Relaxed structures: Pm-3m HoMg(100) on P-43n Ag3PO4(100)

5 cells of HoMg(100) on 2 of Ag3PO4(100), with [02-1] along [011]; the film is strained by +0.5% and +0.5% in the plane and −0.6% along its normal. The learned potential PET-MAD placed the film on the substrate, for up to three pairs of terminations. DFT then relaxed up to 6 Å on each side of the interface, with the rest of the substrate held and the rest of the film rigid, and the same atoms of each slab alone.

The interface (48 Ag, 20 Ho, 20 Mg, 64 O and 16 P atoms), relaxed in r2SCAN+rVV10:
168
Lattice="5.9819 5.9819 0 -5.9819 5.9819 0 0 0 51.2" pbc="T T F"
Ag 2.973 5.968 6.548
O 2.196 4.005 6.647
O 3.768 7.925 6.647
O -1.957 8.131 6.7
O 1.956 9.794 6.716
P 2.922 8.937 7.513
P -2.924 8.977 7.505
Ag -0.109 1.555 7.599
Ag 0.108 4.348 7.6
Ag 0.008 7.542 7.633
Ag -0.008 10.333 7.638
O 2.02 2.115 8.283
O -2.009 3.834 8.281
O 2.102 8.078 8.549
O -2.098 9.849 8.529
Ag -2.992 5.967 8.987
Ag 2.988 5.973 9.367
O 0.894 5.075 9.747
O -0.945 6.817 9.741
O 5.089 6.862 9.74
O -5.035 5.12 9.752
Ag -1.587 3.006 10.531
Ag 1.495 2.955 10.531
P -0.037 5.946 10.637
P -5.951 5.995 10.638
Ag -1.566 8.964 10.621
Ag 1.465 8.961 10.635
O 0.899 0.947 11.522
O -0.907 5.017 11.522
O 0.841 6.855 11.534
O -0.846 11.071 11.537
Ag -2.991 5.982 12.135
Ag 2.991 5.982 12.135
O -2.097 2.097 12.736
O -3.885 3.885 12.736
O 2.097 3.885 12.736
O -2.097 8.079 12.736
Ag 0 1.496 13.63
P -2.991 2.991 13.63
P 2.991 2.991 13.63
Ag 0 4.486 13.63
Ag 0 7.477 13.63
Ag 0 10.468 13.63
O 2.097 2.097 14.524
O -2.097 3.885 14.524
O 3.885 3.885 14.524
O 2.097 8.079 14.524
Ag -2.991 5.982 15.126
Ag 2.991 5.982 15.126
O -0.893 0.893 15.727
O -5.088 5.088 15.727
O 0.894 5.088 15.727
O -0.894 6.875 15.727
P 0 0 16.621
Ag -1.496 2.991 16.621
Ag 1.496 2.991 16.621
P 0 5.982 16.621
Ag -1.496 8.973 16.621
Ag 1.496 8.973 16.621
O 0.893 0.893 17.515
O -0.894 5.088 17.515
O 5.088 5.088 17.515
O 0.894 6.875 17.515
Ag -2.991 5.982 18.116
Ag 2.991 5.982 18.116
O -2.097 2.097 18.718
O -3.885 3.885 18.718
O 2.097 3.885 18.718
O -2.097 8.079 18.718
Ag 0 1.496 19.612
P -2.991 2.991 19.612
P 2.991 2.991 19.612
Ag 0 4.486 19.612
Ag 0 7.477 19.612
Ag 0 10.468 19.612
O 2.097 2.097 20.506
O -2.097 3.885 20.506
O 3.885 3.885 20.506
O 2.097 8.079 20.506
Ag -2.991 5.982 21.107
Ag 2.991 5.982 21.107
O -0.893 0.893 21.709
O -5.088 5.088 21.709
O 0.894 5.088 21.709
O -0.894 6.875 21.709
P 0 0 22.603
Ag -1.496 2.991 22.603
Ag 1.496 2.991 22.603
P 0 5.982 22.603
Ag -1.496 8.973 22.603
Ag 1.496 8.973 22.603
O 0.893 0.893 23.496
O -0.894 5.088 23.496
O 5.088 5.088 23.496
O 0.894 6.875 23.496
Ag -2.991 5.982 24.098
Ag 2.991 5.982 24.098
O -2.035 2.181 24.732
O 2.054 3.815 24.702
O 2.017 9.842 24.738
O -2.008 8.098 24.763
P -2.948 3.068 25.62
Ag 0.004 4.308 25.611
P -3.027 8.916 25.613
Ag -0.09 10.338 25.575
Ag -0.002 1.357 25.678
Ag 0.027 7.428 25.82
O -2.098 4.077 26.427
O 3.781 3.905 26.522
O -3.895 7.972 26.46
O 2.223 8.111 26.566
Ag 3.012 5.992 26.798
Ag -2.915 6.064 27.512
O 0.821 5.553 27.658
O 5.06 6.724 27.804
Ag 1.223 9.843 27.924
Ag -1.333 8.422 28.204
P 0.786 5.393 29.131
P 4.802 7.001 29.232
O -1.722 2.436 29.619
O 1.679 4.247 29.718
O -0.585 4.966 29.739
Ag -3.356 7.559 29.848
Ag -3.037 4.659 29.911
O 3.75 6.089 29.925
O 1.046 6.704 29.947
O 0.114 1.009 30.109
Ag 0.112 9.391 30.269
Ho 0.013 3.151 30.956
Ho 2.533 7.899 31.005
Ho 3.465 4.23 31.052
Ho -1.031 6.731 31.093
Ho -4.895 5.714 31.61
Mg -2.383 4.356 33.064
Mg -3.497 8 33.139
Mg -0.042 9.11 33.14
Mg 1.255 5.576 33.297
Mg 4.619 6.763 33.363
Ho 0.007 3.14 34.936
Ho -1.231 6.736 35.02
Ho 3.612 4.333 35.06
Ho -4.79 5.584 35.09
Ho 2.324 8.035 35.052
Mg -2.409 4.372 36.836
Mg 1.18 5.569 36.836
Mg 4.769 6.765 36.836
Mg -3.606 7.962 36.836
Mg -0.017 9.158 36.836
Ho -0.017 3.176 38.708
Ho 3.572 4.372 38.708
Ho -4.802 5.569 38.708
Ho -1.213 6.765 38.708
Ho 2.376 7.962 38.708
Mg -2.411 4.374 40.585
Mg 1.179 5.57 40.585
Mg 4.768 6.767 40.585
Mg -3.607 7.963 40.585
Mg -0.018 9.159 40.585
Ho -0.018 3.176 42.501
Ho 3.571 4.372 42.501
Ho -4.804 5.568 42.501
Ho -1.215 6.765 42.501
Ho 2.374 7.961 42.501
Mg -2.413 4.374 44.461
Mg 1.177 5.57 44.461
Mg 4.766 6.766 44.461
Mg -3.609 7.963 44.461
Mg -0.02 9.159 44.461

The strained slab of Pm-3m HoMg(100) alone (20 Ho and 20 Mg atoms), relaxed in r2SCAN+rVV10:
40
Lattice="5.9819 5.9819 0 -5.9819 5.9819 0 0 0 26.88" pbc="T T F"
Ho -0.085 3.164 7.039
Ho 3.504 4.361 7.039
Ho -4.87 5.557 7.039
Ho -1.281 6.753 7.039
Ho 2.308 7.95 7.039
Mg -2.478 4.36 8.797
Mg 1.112 5.557 8.797
Mg 4.701 6.753 8.797
Mg -3.674 7.95 8.797
Mg -0.085 9.146 8.797
Ho -0.085 3.164 10.614
Ho 3.504 4.36 10.614
Ho -4.87 5.557 10.614
Ho -1.281 6.753 10.614
Ho 2.308 7.949 10.614
Mg -2.478 4.36 12.455
Mg 1.112 5.557 12.455
Mg 4.701 6.753 12.455
Mg -3.674 7.949 12.455
Mg -0.085 9.146 12.455
Ho -0.085 3.164 14.326
Ho 3.504 4.36 14.326
Ho -4.87 5.557 14.326
Ho -1.281 6.753 14.326
Ho 2.308 7.949 14.326
Mg -2.479 4.362 16.204
Mg 1.111 5.558 16.204
Mg 4.7 6.755 16.204
Mg -3.675 7.951 16.204
Mg -0.086 9.147 16.204
Ho -0.086 3.163 18.12
Ho 3.503 4.36 18.12
Ho -4.872 5.556 18.12
Ho -1.283 6.753 18.12
Ho 2.307 7.949 18.12
Mg -2.481 4.362 20.079
Mg 1.109 5.558 20.079
Mg 4.698 6.754 20.079
Mg -3.677 7.951 20.079
Mg -0.088 9.147 20.079

The interface (48 Ag, 20 Ho, 20 Mg, 64 O and 16 P atoms), relaxed in r2SCAN+rVV10:
168
Lattice="5.9819 5.9819 0 -5.9819 5.9819 0 0 0 51.2" pbc="T T F"
Ag 2.973 5.968 6.672
O 2.196 4.005 6.771
O 3.768 7.925 6.771
O -1.957 8.131 6.824
O 1.956 9.794 6.84
P 2.922 8.937 7.638
P -2.924 8.977 7.629
Ag -0.109 1.555 7.723
Ag 0.108 4.348 7.724
Ag 0.008 7.542 7.757
Ag -0.008 10.333 7.762
O 2.02 2.115 8.407
O -2.009 3.834 8.405
O 2.102 8.078 8.674
O -2.098 9.849 8.654
Ag -2.992 5.967 9.111
Ag 2.988 5.973 9.491
O -5.035 5.12 9.877
O 0.894 5.075 9.871
O -0.945 6.817 9.866
O 5.089 6.862 9.864
Ag -1.587 3.006 10.655
Ag 1.495 2.955 10.656
Ag -1.566 8.964 10.745
P -0.037 5.946 10.761
P -5.951 5.995 10.762
Ag 1.465 8.961 10.759
O 0.899 0.947 11.646
O -0.907 5.017 11.646
O 0.841 6.855 11.659
O -0.846 11.071 11.661
Ag -2.991 5.982 12.259
Ag 2.991 5.982 12.259
O -2.097 2.097 12.861
O -3.885 3.885 12.861
O 2.097 3.885 12.861
O -2.097 8.079 12.861
Ag 0 1.496 13.754
P -2.991 2.991 13.754
P 2.991 2.991 13.754
Ag 0 4.486 13.754
Ag 0 7.477 13.754
Ag 0 10.468 13.754
O 2.097 2.097 14.648
O -2.097 3.885 14.648
O 3.885 3.885 14.648
O 2.097 8.079 14.648
Ag -2.991 5.982 15.25
Ag 2.991 5.982 15.25
O -0.893 0.893 15.852
O -5.088 5.088 15.852
O 0.894 5.088 15.852
O -0.894 6.875 15.852
P 0 0 16.745
Ag -1.496 2.991 16.745
Ag 1.496 2.991 16.745
P 0 5.982 16.745
Ag -1.496 8.973 16.745
Ag 1.496 8.973 16.745
O 0.893 0.893 17.639
O -0.894 5.088 17.639
O 5.088 5.088 17.639
O 0.894 6.875 17.639
Ag -2.991 5.982 18.241
Ag 2.991 5.982 18.241
O -2.097 2.097 18.843
O -3.885 3.885 18.843
O 2.097 3.885 18.843
O -2.097 8.079 18.843
Ag 0 1.496 19.736
P -2.991 2.991 19.736
P 2.991 2.991 19.736
Ag 0 4.486 19.736
Ag 0 7.477 19.736
Ag 0 10.468 19.736
O 2.097 2.097 20.63
O -2.097 3.885 20.63
O 3.885 3.885 20.63
O 2.097 8.079 20.63
Ag -2.991 5.982 21.232
Ag 2.991 5.982 21.232
O -0.893 0.893 21.834
O -5.088 5.088 21.834
O 0.894 5.088 21.834
O -0.894 6.875 21.834
P 0 0 22.727
Ag -1.496 2.991 22.727
Ag 1.496 2.991 22.727
P 0 5.982 22.727
Ag -1.496 8.973 22.727
Ag 1.496 8.973 22.727
O 0.893 0.893 23.621
O -0.894 5.088 23.621
O 5.088 5.088 23.621
O 0.894 6.875 23.621
Ag -2.991 5.982 24.223
Ag 2.991 5.982 24.223
O -2.54 2.568 24.866
O 0.941 3.512 25.005
O -2.711 8.511 25.028
Ag 1.7 9.864 25.417
Ag -0.269 7.79 25.555
P 2.178 3.249 25.846
Ag -0.668 5.131 25.945
Ag -0.924 10.378 25.876
O 4.746 6.726 25.96
Ag -4.983 6.429 26.119
P -1.994 2.023 26.199
O 2.734 4.63 26.356
O -1.169 3.061 26.954
Mg 1.664 6.067 27.07
O 2.765 7.676 27.138
O 1.828 2.46 27.154
Ag -3.165 5.311 27.729
Ag 0.557 9.505 27.868
Ag -0.967 7.011 28.039
Mg -0.967 3.995 28.584
Mg -3.563 8.021 28.944
O 2.09 6.05 29.121
Mg 2.506 8.027 29.071
O -1.581 2.3 29.612
O 0.641 1.065 29.808
O 2.828 3.766 29.976
O 0.37 4.391 29.952
P 1.806 4.913 30.09
Mg -4.717 5.014 30.161
Ag -0.123 8.565 30.241
Ag -2.196 5.997 30.337
P -0.618 1.55 30.529
O 4.627 6.365 31.246
O 1.913 5.342 31.588
O -0.227 2.481 31.718
Ho 4.009 4.34 32.065
Ho -0.11 4.624 32.391
Ag -1.239 7.466 32.362
Ho 1.363 8.689 32.962
Ho -3.518 6.015 33.245
Ho -1.041 1.33 33.443
Mg 1.419 2.704 34.94
Mg 2.436 5.99 34.928
Mg -2.226 3.751 35.016
Mg -0.994 7.276 34.959
Mg 0.038 10.771 34.959
Ho -1.061 1.309 36.861
Ho 0.135 4.898 36.861
Ho -3.454 6.095 36.861
Ho 1.331 8.488 36.861
Ho -2.258 9.684 36.861
Mg 1.331 2.506 38.733
Mg -2.258 3.702 38.733
Mg 2.528 6.095 38.733
Mg -1.061 7.291 38.733
Mg 0.135 10.88 38.733
Ho -1.065 1.31 40.641
Ho 0.131 4.899 40.641
Ho -3.458 6.096 40.641
Ho 1.328 8.489 40.641
Ho -2.261 9.685 40.641
Mg 1.333 2.508 42.543
Mg -2.257 3.704 42.543
Mg 2.529 6.097 42.543
Mg -1.06 7.293 42.543
Mg 0.136 10.882 42.543
Ho -1.061 1.309 44.384
Ho 0.135 4.898 44.384
Ho -3.454 6.095 44.384
Ho 1.332 8.488 44.384
Ho -2.258 9.684 44.384

The strained slab of Pm-3m HoMg(100) alone (20 Ho and 20 Mg atoms), relaxed in r2SCAN+rVV10:
40
Lattice="5.9819 5.9819 0 -5.9819 5.9819 0 0 0 26.88" pbc="T T F"
Mg 1.603 2.077 6.891
Mg -1.992 3.275 6.892
Mg 2.795 5.668 6.893
Mg -0.788 6.865 6.893
Mg 0.404 10.449 6.893
Ho -0.792 0.882 8.878
Ho 0.404 4.469 8.879
Ho -3.184 5.668 8.879
Ho 1.601 8.059 8.88
Ho -1.989 9.256 8.879
Mg 1.601 2.077 10.738
Mg -1.988 3.274 10.738
Mg 2.797 5.667 10.738
Mg -0.792 6.863 10.738
Mg 0.404 10.453 10.737
Ho -0.792 0.881 12.563
Ho 0.405 4.471 12.563
Ho -3.184 5.667 12.563
Ho 1.601 8.06 12.563
Ho -1.988 9.256 12.563
Mg 1.601 2.078 14.434
Mg -1.988 3.274 14.434
Mg 2.798 5.667 14.434
Mg -0.792 6.863 14.434
Mg 0.405 10.452 14.434
Ho -0.795 0.883 16.342
Ho 0.401 4.472 16.342
Ho -3.188 5.668 16.342
Ho 1.597 8.061 16.342
Ho -1.992 9.257 16.342
Mg 1.602 2.08 18.244
Mg -1.987 3.276 18.244
Mg 2.799 5.669 18.244
Mg -0.791 6.865 18.244
Mg 0.406 10.455 18.244
Ho -0.792 0.881 20.085
Ho 0.405 4.471 20.085
Ho -3.184 5.667 20.085
Ho 1.601 8.06 20.085
Ho -1.988 9.256 20.085
